Relaxed surfaces of CNb2Al2 (P-3m1)

Miller indices refer to the conventional cell with roughly a = 3.1 Å, c = 9.1 Å. A slab's termination, or an adsorbate's site, needn't be the most stable one. Unless it was free, the lattice is the bulk crystal's, which may come from another functional.

A (0001) slab (2 Al, 1 C and 2 Nb atoms), relaxed in r2SCAN:
5
Lattice="3.0775 0 0 -1.5388 2.6652 0 0 0 21.7774" pbc="T T F"
Al 0 1.777 7.4
Nb 1.539 0.888 9.63
C 0 0 10.889
Nb 0 1.777 12.147
Al 1.539 0.888 14.377

A (0001) slab with H added as an adsorbate (6 Al, 3 C, 1 H and 6 Nb atoms), relaxed in r2SCAN with the first 9 atoms held:
16
Lattice="0 5.3304 0 -4.6163 2.6652 0 0 0 21.7774" pbc="T T F"
Al -3.078 1.777 6.15
Al 0 1.777 6.15
Al -1.539 4.442 6.15
Nb -1.539 0.888 8.38
Nb -3.078 3.554 8.38
Nb 0 3.554 8.38
C 0 0 9.639
C -1.539 2.665 9.639
C -3.078 5.33 9.639
Nb -3.078 1.785 10.906
Nb -4.609 4.438 10.906
Nb -1.546 4.438 10.906
Al -1.539 0.888 13.05
Al 0 3.554 13.05
Al -3.078 3.554 13.181
H -3.078 3.554 14.774

A (0001) slab with H added as an adsorbate (6 Al, 3 C, 1 H and 6 Nb atoms), relaxed in r2SCAN with the first 9 atoms held:
16
Lattice="0 5.3304 0 -4.6163 2.6652 0 0 0 21.7774" pbc="T T F"
Al -3.078 1.777 6.15
Al 0 1.777 6.15
Al -1.539 4.442 6.15
Nb -1.539 0.888 8.38
Nb -3.078 3.554 8.38
Nb 0 3.554 8.38
C 0 0 9.639
C -1.539 2.665 9.639
C -3.078 5.33 9.639
Nb -3.081 1.779 10.887
Nb -4.61 4.438 10.917
Nb -1.532 4.438 10.917
Al -1.601 0.924 13.063
Al -3.198 3.462 13.146
Al -4.597 6.369 13.146
H -4.287 2.475 14.277

A (0001) slab (6 Al, 3 C and 6 Nb atoms), relaxed in HSE06+D4 with the first 9 atoms held:
15
Lattice="0 5.3304 0 -4.6163 2.6652 0 0 0 21.7774" pbc="T T F"
Al -3.078 1.777 6.15
Al 0 1.777 6.15
Al -1.539 4.442 6.15
Nb -1.539 0.888 8.38
Nb -3.078 3.554 8.38
Nb 0 3.554 8.38
C 0 0 9.639
C -1.539 2.665 9.639
C -3.078 5.33 9.639
Nb -3.078 1.777 10.846
Nb 0 1.777 10.846
Nb -1.539 4.442 10.846
Al -1.539 0.888 13.063
Al -3.078 3.554 13.063
Al 0 3.554 13.063

A (0001) slab with H added as an adsorbate (6 Al, 3 C, 1 H and 6 Nb atoms), relaxed in HSE06+D4 with the first 9 atoms held:
16
Lattice="0 5.3304 0 -4.6163 2.6652 0 0 0 21.7774" pbc="T T F"
Al -3.078 1.777 6.15
Al 0 1.777 6.15
Al -1.539 4.442 6.15
Nb -1.539 0.888 8.38
Nb -3.078 3.554 8.38
Nb 0 3.554 8.38
C 0 0 9.639
C -1.539 2.665 9.639
C -3.078 5.33 9.639
Nb -3.078 1.781 10.847
Nb -4.612 4.44 10.847
Nb -1.543 4.44 10.847
Al -1.539 0.888 12.987
Al 0 3.554 12.987
Al -3.078 3.554 13.106
H -3.078 3.554 14.698
